Relaxed structures: Sn(100) on Al2O3(01−12) (corundum structure)

The metal film is strained to fit the substrate, and the learned potential PET-MAD placed it. DFT then relaxed the substrate's upper half and the film's two nearest planes, with the rest of the film rigid.

The substrate's slab alone (48 Al and 72 O atoms), relaxed in r2SCAN+rVV10:
120
Lattice="4.7521 5.1205 0 -9.5042 10.241 0 0 0 31.2674" pbc="T T F"
O 0.765 1.453 5.5
O -3.142 4.013 5.5
O 1.61 4.013 5.5
O -3.987 6.573 5.5
O 0.765 6.573 5.5
O -7.894 9.133 5.5
O -3.142 9.133 5.5
O -3.987 11.694 5.5
Al 0.134 3.12 5.905
Al -2.511 5.68 5.905
Al 2.241 5.68 5.905
Al -4.618 8.24 5.905
Al 0.134 8.24 5.905
Al -7.263 10.8 5.905
Al -2.511 10.8 5.905
Al -4.618 13.361 5.905
O -1.447 2.035 6.42
O -0.93 4.595 6.42
O 3.822 4.595 6.42
O -6.199 7.155 6.42
O -1.447 7.155 6.42
O -5.682 9.716 6.42
O -0.93 9.716 6.42
O -6.199 12.276 6.42
Al -0.016 0.916 7.186
Al -2.361 3.477 7.186
Al 2.391 3.477 7.186
Al -4.768 6.037 7.186
Al -0.016 6.037 7.186
Al -7.113 8.597 7.186
Al -2.361 8.597 7.186
Al -4.768 11.157 7.186
O 0.733 2.736 7.635
O -3.11 5.297 7.635
O 1.642 5.297 7.635
O -4.019 7.857 7.635
O 0.733 7.857 7.635
O -7.862 10.417 7.635
O -3.11 10.417 7.635
O -4.019 12.977 7.635
O -0.738 1.002 8.912
O -1.639 3.562 8.912
O 3.113 3.562 8.912
O -5.49 6.122 8.912
O -0.738 6.122 8.912
O -6.391 8.683 8.912
O -1.639 8.683 8.912
O -5.49 11.243 8.912
Al 0.002 2.791 9.304
Al -2.378 5.351 9.304
Al 2.374 5.351 9.304
Al -4.75 7.911 9.304
Al 0.002 7.911 9.304
Al -7.13 10.471 9.304
Al -2.378 10.471 9.304
Al -4.75 13.032 9.304
O 1.456 1.672 9.998
O -3.832 4.233 9.998
O 0.92 4.233 9.998
O -3.296 6.793 9.998
O 1.456 6.793 9.998
O -8.584 9.353 9.998
O -3.832 9.353 9.998
O -3.296 11.913 9.998
Al 0.002 0.554 10.691
Al -2.378 3.115 10.691
Al 2.374 3.115 10.691
Al -4.75 5.675 10.691
Al 0.002 5.675 10.691
Al -7.13 8.235 10.691
Al -2.378 8.235 10.691
Al -4.75 10.795 10.691
O -0.738 2.343 11.082
O -1.639 4.903 11.082
O 3.113 4.903 11.082
O -5.49 7.463 11.082
O -0.738 7.463 11.082
O -6.391 10.024 11.082
O -1.639 10.024 11.082
O -5.49 12.584 11.082
O 1.643 3.169 12.359
O -4.02 5.729 12.359
O 0.732 5.729 12.359
O -3.109 8.289 12.359
O 1.643 8.289 12.359
O -8.772 10.85 12.359
O -4.02 10.85 12.359
O -3.109 13.41 12.359
Al -0.016 2.429 12.808
Al -2.361 4.989 12.808
Al 2.391 4.989 12.808
Al -4.768 7.549 12.808
Al -0.016 7.549 12.808
Al -7.113 10.109 12.808
Al -2.361 10.109 12.808
Al -4.768 12.67 12.808
O -0.93 3.87 13.573
O -1.447 6.431 13.573
O 3.305 6.431 13.573
O -5.682 8.991 13.573
O -0.93 8.991 13.573
O -6.199 11.551 13.573
O -1.447 11.551 13.573
O -5.682 14.111 13.573
Al 0.134 0.226 14.088
Al -2.511 2.786 14.088
Al 2.241 2.786 14.088
Al -4.618 5.346 14.088
Al 0.134 5.346 14.088
Al -7.263 7.906 14.088
Al -2.511 7.906 14.088
Al -4.618 10.467 14.088
O 0.765 1.893 14.493
O -3.142 4.453 14.493
O 1.61 4.453 14.493
O -3.987 7.013 14.493
O 0.765 7.013 14.493
O -7.894 9.574 14.493
O -3.142 9.574 14.493
O -3.987 12.134 14.493

The strained film alone (40 Sn atoms), relaxed in r2SCAN+rVV10:
40
Lattice="4.7521 5.1205 0 -9.5042 10.241 0 0 0 31.2674" pbc="T T F"
Sn 1.215 2.673 16.974
Sn -2.495 4.472 16.981
Sn 0.265 5.746 16.974
Sn 3.207 6.52 16.981
Sn -3.446 7.544 16.981
Sn -0.685 8.818 16.974
Sn -7.338 9.842 16.974
Sn -4.396 10.616 16.981
Sn -1.636 11.89 16.974
Sn -5.346 13.689 16.98
Sn -2.021 2.925 19.63
Sn 0.734 4.243 19.628
Sn 3.682 4.974 19.63
Sn -2.971 5.998 19.63
Sn -0.217 7.315 19.628
Sn -6.87 8.339 19.628
Sn -3.922 9.07 19.63
Sn -1.167 10.387 19.628
Sn -7.82 11.412 19.628
Sn -4.872 12.142 19.63
Sn -1.71 1.918 22.559
Sn 1.379 2.174 22.559
Sn -2.66 4.99 22.559
Sn 0.429 5.246 22.559
Sn -3.611 8.063 22.559
Sn -0.522 8.319 22.559
Sn -7.175 9.343 22.559
Sn -4.561 11.135 22.559
Sn -1.472 11.391 22.559
Sn -5.511 14.207 22.559
Sn -1.947 2.686 25.492
Sn 0.666 4.478 25.492
Sn 3.755 4.734 25.492
Sn -2.898 5.758 25.492
Sn -0.284 7.551 25.492
Sn -6.937 8.575 25.492
Sn -3.848 8.831 25.492
Sn -1.234 10.623 25.492
Sn -7.887 11.647 25.492
Sn -4.799 11.903 25.492
